Relaxed structures: amorphous Si36Na30B22Ba12 oxide

A learned potential made each cell by melting and quenching, and DFT then relaxed it at 0 K.

A cell of the glass, with its volume free (B9Ba5Na13O57Si16), relaxed in r2SCAN+rVV10:
100
Lattice="11.136 0 0 0 11.136 0 0 0 11.136" pbc="T T T"
O 9.185 1.448 0.135
O 2.357 0.09 0.155
Na 6.907 1.589 0.237
O 3.093 7.006 0.216
Si 9.573 11.05 0.328
B 10.753 6.936 0.389
O 0.034 10.878 0.592
O 9.458 6.463 0.722
Si 2.094 5.805 0.78
Ba 4.624 9.755 0.852
O 0.655 6.379 1.21
O 6.666 8.15 1.266
Ba 2.849 2.288 1.427
O 8.812 4.051 1.528
O 5.38 1.636 1.742
O 8.845 10.455 1.677
O 2.833 4.981 1.922
Si 9.005 5.535 2.07
Na 5.096 6.161 2.054
B 7.378 7.649 2.243
O 7.523 6.258 2.447
O 10.668 8.829 2.739
B 5.419 1.044 2.92
Si 9.215 9.549 2.982
Ba 9.05 2.028 3.071
O 4.488 8.073 3.143
O 8.04 8.443 3.238
O 4.264 0.278 3.257
O 0.956 2.601 3.339
O 9.994 5.731 3.291
O 1.816 8.509 3.294
B 0.56 8.934 3.643
O 6.486 1.053 3.808
Ba 1.142 5.293 4.031
Si 3.251 8.216 4.125
O 9.345 10.529 4.23
O 8.027 3.751 4.62
Si 1.062 1.836 4.733
Si 3.692 0.062 4.791
O 2.236 0.734 4.786
Na 8.546 6.034 4.874
Na 6.194 8.892 4.857
O 0.33 9.413 4.924
O 10.812 1.076 5.127
O 3.538 9.604 5.059
O 2.918 7.035 5.163
B 6.967 3.829 5.399
Si 6.397 1.135 5.49
Si 10.469 10.623 5.599
O 4.713 0.813 5.763
O 6.093 2.823 5.781
O 1.268 2.957 5.923
O 6.712 5.144 6.005
O 8.029 1.349 6.075
O 6.743 10.688 6.129
O 10.498 5.546 6.236
Na 9.58 3.212 6.375
Na 1.836 8.639 6.463
Na 4.469 6.259 6.648
B 7.991 0.03 6.722
O 9.219 10.374 6.672
O 6.006 7.949 6.938
B 11.012 6.423 6.978
O 0.441 10.687 6.985
Si 1.261 2.712 7.562
Si 7.159 5.167 7.587
O 0.4 7.348 7.65
B 6.948 7.865 7.845
O 2.136 1.38 7.912
O 8.243 4.078 7.931
Na 4.907 9.788 7.86
O 2.119 4.022 8.052
O 7.656 6.649 8.111
O 2.717 9.844 8.092
Si 1.614 10.966 8.083
O 7.763 0.305 8.215
Na 6.773 2.325 8.157
O 10.945 2.683 8.193
O 5.718 4.843 8.324
Na 10.007 0.683 8.482
Na 10.025 8.726 8.689
O 7.447 8.855 8.713
O 3.377 6.107 8.976
Si 2.784 4.62 9.357
Si 7.527 10.347 9.401
Na 1.743 8.229 9.476
O 0.741 10.875 9.507
O 4.78 8.3 9.772
O 4.025 3.715 9.943
Si 5.551 4.376 9.895
Ba 9.494 3.83 10.203
Si 4.249 6.9 10.164
O 9.01 10.197 10.168
O 6.718 3.435 10.309
O 6.35 10.797 10.34
O 10.97 7.689 10.48
O 1.756 4.789 10.612
Na 7.581 7.322 10.568
O 5.386 5.814 10.716
B 1.12 10.994 10.861

A cell of the glass, with its volume free (B10Ba5Na12O56Si15), relaxed in r2SCAN+rVV10:
98
Lattice="11.1147 0 0 0 11.1147 0 0 0 11.1147" pbc="T T T"
O 9.828 4.941 0.235
O 5.381 7.244 0.41
Na 1.827 9.229 0.578
O 5.487 10.869 0.589
Si 3.878 6.552 0.653
O 2.944 0.652 0.918
O 7.626 0.468 1.162
B 6.295 0.832 1.165
O 2.78 7.436 1.308
O 5.827 2.045 1.406
Ba 8.176 3.237 1.483
O 4.314 5.143 1.468
Ba 10.035 10.847 1.502
Si 2.744 0.049 2.454
O 1.301 10.401 2.525
Ba 6.163 9.093 2.589
O 6.763 5.249 2.719
O 10.167 1.982 2.861
Si 5.09 5.429 2.886
O 3.932 10.218 2.883
O 9.045 9.091 3.033
Na 2.91 8.25 3.331
O 2.574 1.444 3.392
O 4.781 6.876 3.452
Na 2.205 3.81 3.726
B 9.013 7.996 3.758
O 4.7 4.221 3.91
O 7.796 7.323 4.029
Si 7.547 5.722 4.081
O 9.045 5.084 4.177
O 10.174 7.422 4.307
Na 0.279 9.345 4.301
Si 10.448 1.782 4.392
O 0.703 5.294 4.449
B 1.968 1.133 4.583
Si 10.397 5.847 4.772
O 10.068 0.205 4.876
O 0.882 1.927 4.938
O 5.856 9.317 5.124
B 5.387 4.248 5.175
O 6.548 5.239 5.272
O 2.442 0.139 5.358
O 9.533 2.69 5.41
O 5.936 2.938 5.537
O 2.268 8.552 5.509
Na 4.563 7.385 5.63
B 9.583 11.04 6.12
O 4.43 4.754 6.196
B 5.336 1.981 6.267
Na 1.773 6.319 6.265
O 8.957 9.845 6.325
Si 2.462 9.913 6.329
Si 5.544 10.216 6.349
O 5.854 0.714 6.352
O 10.248 5.921 6.46
Si 9.676 2.475 7.004
O 2.044 3.867 7.014
O 4.046 9.973 6.983
O 4.236 2.304 7.078
O 9.7 0.818 7.177
O 8.291 7.526 7.214
Si 3.64 3.824 7.259
O 10.964 3.242 7.546
Si 8.105 9.117 7.499
O 1.492 10.218 7.548
O 6.586 9.698 7.604
Si 9.647 6.716 7.702
B 1.193 3.075 7.831
O 8.423 2.993 7.881
Ba 6.674 5.013 7.982
O 3.236 6.719 8.065
Na 3.056 0.675 8.333
O 10.683 7.797 8.374
O 4.01 4.475 8.713
O 1.601 2.343 8.845
Na 0.187 0.438 8.894
O 9.144 5.765 8.927
Na 4.648 8.587 8.897
B 3.519 5.814 8.995
Na 1.878 8.546 8.954
O 8.764 9.465 8.97
O 6.21 7.112 9.29
B 8.477 2.851 9.357
Ba 6.94 0.577 9.553
Si 10.085 8.702 9.657
O 4.498 1.221 9.879
O 9.436 2.085 9.905
O 7.338 3.289 9.931
O 3.43 9.902 10.196
Na 0.092 3.476 10.329
O 3.356 5.977 10.338
O 0.004 9.708 10.28
Si 9.036 6.064 10.602
B 6.355 6.858 10.584
O 9.563 7.621 10.745
Si 4.032 0.084 10.926
Na 4.463 3.156 11.102
O 7.463 6.144 11.064

A cell of the glass, with its volume free (B9Ba5Na13O55Si15), relaxed in r2SCAN+rVV10:
97
Lattice="11.1868 0 0 0 11.1868 0 0 0 11.1868" pbc="T T T"
Na 5.382 1.953 0.129
O 8.323 10.421 0.064
O 6.361 4.038 0.261
O 10.993 10.203 0.389
Si 7.994 7.249 0.464
O 6.022 10.809 0.539
O 9.497 2.769 0.935
O 2.417 9.956 0.947
B 7.232 10.581 1.026
O 8.342 5.745 1.077
Na 3.25 7.887 1.21
O 6.987 8.2 1.165
Ba 1.206 2.96 1.325
Si 1 10.305 1.587
Na 9.663 0.753 2.011
O 4.836 1.806 2.193
Na 4.39 10.549 2.154
O 0.764 0.547 2.285
O 7.692 10.664 2.322
Ba 7.212 3.271 2.639
O 0.573 9.075 2.594
O 0.572 5.159 2.744
Na 9.525 5.926 3.037
O 2.937 6.483 2.964
O 4.562 8.192 3.376
Na 7.214 8.479 3.389
B 4.184 6.934 3.54
B 7.653 0.046 3.656
Si 4.259 1.816 3.654
O 2.957 2.923 3.716
Si 1.55 5.998 3.659
O 8.307 1.232 3.774
O 9.567 8.068 3.88
Si 11.075 8.526 3.948
O 7.542 5.351 4.108
O 4.844 5.904 4.217
O 3.784 0.44 4.31
Na 1.489 0.465 4.426
O 0.836 7.255 4.441
O 5.404 2.635 4.577
O 7.113 10.501 4.646
O 1.978 5.097 5.019
Si 6.34 5.904 4.999
Si 2.458 3.55 5.12
O 0.182 9.758 5.056
O 1.225 2.603 5.582
O 6.51 7.347 5.636
Ba 5.037 9.592 5.784
Na 8.69 0.891 5.952
Si 5.244 3.287 6.044
Na 8.6 7.923 5.976
O 5.973 4.721 6.183
O 3.63 3.564 6.254
Na 0.142 5.585 6.329
B 10.948 9.777 6.355
Na 3.893 5.964 6.715
O 9.631 10.005 6.65
O 10.636 1.321 7.079
O 5.744 2.185 7.102
Si 0.652 2.321 7.108
O 10.58 7.409 7.258
O 0.654 9.443 7.377
O 0.436 3.819 7.749
O 4.084 7.969 7.855
B 0.267 8.178 7.887
O 1.9 1.653 7.983
Si 8.855 9.899 8.099
O 8.026 0.125 8.211
O 7.94 8.629 8.163
O 4.834 11.047 8.253
Si 5.302 1.366 8.442
O 2.622 6.268 8.702
B 3.516 7.39 8.932
Na 9.343 6.564 8.999
B 1.338 6.476 9.112
O 0.91 7.828 9.082
B 7.888 1.127 9.156
O 4.191 2.257 9.248
B 0.689 4.099 9.193
O 9.967 9.909 9.317
Na 11.042 0.813 9.364
O 6.629 1.567 9.417
Si 2.564 2.26 9.378
O 0.42 5.527 9.405
Ba 2.47 10.103 9.523
O 2.056 3.777 9.59
O 8.982 1.678 9.739
Ba 5.968 9.001 9.778
O 11.011 3.237 10.031
O 8.626 4.307 10.002
O 3.651 7.841 10.202
O 7.287 6.509 10.284
O 2.066 1.293 10.546
Si 9.491 3.03 10.554
Si 9.663 9.596 10.905
Si 7.491 4.993 10.966
O 9.386 7.994 11.121

A cell of the glass, with its volume free (B9Ba5Na13O55Si15), relaxed in r2SCAN+rVV10:
97
Lattice="11.1592 0 0 0 11.1592 0 0 0 11.1592" pbc="T T T"
B 5.365 9.684 0.039
O 3.064 5.326 0.059
O 5.065 11.082 0.071
O 6.527 9.168 0.424
Si 10.139 0.48 0.529
O 10.895 10.181 0.666
O 1.506 8.229 0.784
Na 9.41 5.607 0.896
B 0.97 6.987 0.879
O 1.231 3.67 1
Na 8.815 8.82 1.009
Si 1.288 9.808 0.977
O 8.65 0.408 1.079
Si 10.849 3.163 1.242
O 11.09 1.533 1.392
Ba 7.459 2.805 1.402
Si 2.316 4.827 1.42
Ba 3.06 1.672 1.822
O 1.423 6.138 1.866
Na 7.046 10.433 2.312
O 9.946 3.825 2.354
O 3.306 4.244 2.489
O 8.99 7.005 2.458
O 1.743 10.317 2.456
O 5.898 1.264 2.559
Na 4.884 5.477 3.403
B 8.783 7.884 3.443
O 8.538 9.201 3.371
O 6.818 4.187 3.667
B 1.295 9.746 3.681
Na 8.925 5.147 3.795
O 0.429 8.774 3.797
O 3.632 7.47 3.936
O 3.951 0.357 3.975
Si 5.466 0.987 4.053
O 2.11 2.011 4.629
Ba 1.399 6.385 4.67
O 6.421 11.002 4.745
O 8.817 7.277 4.807
B 4.588 7.799 4.761
O 1.706 10.462 4.824
Si 2.725 0.551 5.034
O 5.334 2.333 4.957
Si 6.622 3.408 5.054
O 5.606 6.829 5.09
B 0.826 2.536 5.177
O 0.617 3.862 5.201
Ba 9.864 10.647 5.158
O 4.776 9.033 5.385
O 0.024 1.561 5.665
O 7.844 2.641 5.697
Si 5.977 9.957 5.934
Na 3.46 3.16 6.231
Na 9.814 3.222 6.25
O 5.976 4.427 6.238
Si 8.283 7.742 6.244
O 3.103 5.294 6.284
O 7.319 9.078 6.282
Si 5.937 6.021 6.447
O 3.285 0.48 6.519
O 7.435 6.514 6.931
Na 1.952 9.722 7.07
O 9.525 8.05 7.213
O 5.512 10.796 7.228
O 2.488 7.668 7.334
Si 3.298 6.32 7.468
B 4.271 0.342 7.623
O 10.924 10.217 7.614
O 4.974 6.496 7.68
Na 6.834 2.457 7.829
Na 0.421 1.221 8.032
O 4.643 1.698 8.114
Na 0.76 4.375 8.21
O 2.174 2.716 8.276
O 10.113 3.048 8.389
Si 9.996 9.176 8.388
O 3.559 10.727 8.651
O 2.83 5.729 8.971
Si 3.496 2.412 9.075
O 8.665 9.653 9.139
Ba 6.852 7.868 9.358
O 10.95 8.21 9.405
Na 2.328 8.085 9.615
Si 9.476 2.516 9.73
O 4.137 3.825 9.699
O 7.879 2.374 9.861
B 3.361 4.928 9.944
O 10.183 1.03 10.142
Na 7.522 0.116 10.189
B 10.349 7.289 10.24
Si 3.667 10.881 10.277
O 3.347 1.427 10.368
O 9.057 7.023 10.356
O 4.327 9.118 10.465
O 9.985 3.457 11.026
O 0.082 6.547 11.106
O 2.249 10.536 11.08

A cell of the glass, with its volume free (B10Ba5Na12O56Si15), relaxed in r2SCAN+rVV10:
98
Lattice="11.2498 0 0 0 11.2498 0 0 0 11.2498" pbc="T T T"
Si 10.814 2.67 0.225
O 3.685 9.42 0.28
Si 1.876 0.779 0.396
O 5.029 1.23 0.665
Na 11.122 5.997 0.686
B 5.392 7.84 0.713
O 7.656 0.073 0.821
B 3.383 6.396 0.764
O 10.195 10.463 0.824
B 8.874 4.232 0.922
O 0.713 1.781 0.967
O 9.677 3.053 1.313
O 2.112 6.512 1.363
O 4.452 7.041 1.411
O 6.147 8.652 1.603
O 2.556 0.094 1.703
O 9.15 5.289 1.703
Si 3.289 9.871 1.735
Si 8.913 11.063 1.71
Na 6.059 0.597 2.529
O 2.227 8.907 2.572
Si 1.599 7.382 2.655
O 0.019 7.451 2.7
Ba 8.306 7.404 2.8
Na 0.097 9.855 2.829
O 4.556 9.973 2.802
O 9.171 0.968 2.901
B 5.617 9.018 2.862
O 8.83 9.989 2.992
Na 2.383 1.976 3.097
O 1.699 4.082 3.62
O 0.776 0.64 3.67
Ba 10.414 3.651 3.668
O 4.3 4.879 3.665
B 8.855 11.186 3.935
O 2.325 6.7 3.985
O 6.086 8.562 3.992
Si 2.74 5.112 4.206
O 7.078 5.35 4.169
O 7.499 0.188 4.474
Si 5.586 5.253 4.623
Na 3.874 8.478 4.84
Si 0.064 0.506 5.043
O 9.835 11.048 4.972
O 8.833 7.935 5.492
O 9.966 5.69 5.623
O 4.958 6.521 5.584
B 9.435 6.84 5.633
O 5.513 0.149 5.722
B 6.883 0.071 5.657
O 11.163 2.013 5.742
O 2.833 5.015 5.886
O 5.413 4.248 6.005
Na 6.541 8.121 6.137
O 0.799 10.808 6.154
Na 7.805 4.731 6.358
Si 4.294 5.352 6.599
Na 0.748 5.681 6.802
Na 9.841 9.698 6.806
O 7.581 11.154 6.887
O 4.621 9.183 6.973
Si 4.685 10.763 7.015
O 3.252 0.255 7.073
Si 11.216 2.265 7.363
Si 1.714 11.087 7.502
O 9.754 1.639 7.84
O 0.109 3.78 7.752
O 1.111 1.302 8.04
B 6.974 0.208 8.11
O 4.191 5.634 8.126
O 8.054 6.12 8.115
O 9.911 7.811 8.069
O 5.644 0.014 8.315
O 1.603 9.804 8.388
B 9.084 6.751 8.626
O 1.105 6.731 8.826
O 7.748 0.696 9.145
Si 9.383 0.868 9.205
Ba 3.37 8.139 9.237
Na 9.7 4.221 9.325
Si 11.039 7.456 9.276
Ba 2.378 3.969 9.414
O 10.042 10.642 9.372
O 9.815 6.41 9.81
Ba 6.038 5.271 10.048
O 4.836 2.955 10.229
O 9.928 1.759 10.414
O 11.169 8.559 10.475
O 5.759 7.753 10.69
Si 10.954 10.155 10.656
O 2.924 1.657 10.798
O 0.171 3.963 10.806
O 1.108 10.922 10.762
O 3.51 5.769 10.862
B 4.368 1.953 11.008
Na 7.016 2.028 11.107
O 8.073 4.076 11.107
Na 5.836 10.382 11.07

A cell of the glass, with its volume free (B9Ba5Na13O55Si15), relaxed in r2SCAN+rVV10:
97
Lattice="11.1791 0 0 0 11.1791 0 0 0 11.1791" pbc="T T T"
Na 10.766 10.277 0.08
B 9.228 7.431 0.24
O 4.577 3.303 0.619
O 9.962 3.574 0.56
O 9.092 6.092 0.686
Na 5.037 0.662 0.809
O 8.154 2.002 0.772
Si 3.083 2.813 1.123
Ba 2.147 6.302 1.119
O 9.939 8.246 1.116
O 1.239 0.408 1.199
B 8.913 2.978 1.377
O 3.16 8.935 1.416
O 6.195 9.887 1.36
O 2.179 3.871 1.867
O 3.377 1.6 2.243
Si 2.012 0.732 2.568
O 8.818 3.393 2.637
O 11.169 6.244 2.634
Si 10.605 7.749 2.561
O 0.703 8.833 2.606
B 5.842 9.812 2.562
Si 2.305 9.093 2.744
Na 0.03 3.769 2.75
Na 8.441 5.678 2.827
O 4.441 5.703 2.973
B 5.507 6.366 3.096
O 6.61 6.961 3.225
O 2.473 10.581 3.382
O 1.004 1.513 3.564
O 9.57 8.022 3.742
O 5.542 9.868 3.787
O 2.874 8.07 3.877
Na 7.807 2.25 4.29
Na 10.644 9.91 4.52
Ba 3.442 3.918 4.746
Na 10.889 6.197 4.95
O 8.798 0.178 5.117
Si 1.101 1.55 5.23
Ba 7.628 8.828 5.162
O 5.728 2.318 5.251
Si 2.29 7.573 5.314
Na 3.855 10.408 5.259
O 0.652 3.116 5.441
O 2.092 6.023 5.5
O 0.81 8.333 5.485
B 9.683 1.006 5.644
O 2.533 1.132 5.743
O 11.058 0.588 5.785
B 5.585 1.305 5.992
O 9.424 2.319 6.049
O 6.967 6.819 6.507
O 3.215 8.329 6.468
Si 10.637 3.351 6.649
O 10.284 4.896 6.594
O 5.361 0.288 6.705
B 0.124 8.274 6.726
O 10.003 8.354 6.843
O 4.853 5.106 7.106
O 3.074 3.587 7.351
Si 6.224 5.898 7.529
Na 1.362 5.09 7.681
Na 9.047 6.383 7.676
B 4.162 4.131 7.843
O 1 8.015 7.816
O 0.075 2.782 8.001
O 7.208 4.68 8.006
Si 2.615 8.274 8.011
Ba 3.127 1.094 8.386
Na 10.407 0.748 8.586
O 3.152 6.875 8.728
O 3.089 9.543 8.837
O 5.822 6.839 8.863
O 4.653 3.674 9.094
O 8.178 2.481 9.304
Si 7.8 4.036 9.357
O 9.147 4.89 9.594
Si 4.452 6.948 9.718
Na 11.098 7.621 9.67
O 0.999 0.484 9.964
Ba 6.929 9.506 9.988
O 8.922 0.089 10.191
Na 0.44 2.81 10.183
O 8.882 7.847 10.211
O 6.376 0.821 10.309
Si 7.894 1.299 10.458
Si 5.118 4.191 10.56
O 6.725 4.3 10.582
O 0.289 5.478 10.603
O 4.394 8.314 10.574
O 4.407 5.67 10.739
O 1.585 8.484 10.704
Si 2.965 9.274 10.82
B 1.872 0.613 11.011
O 2.452 2.069 11.005
Si 9.996 5.032 10.986
O 3.13 10.914 10.965
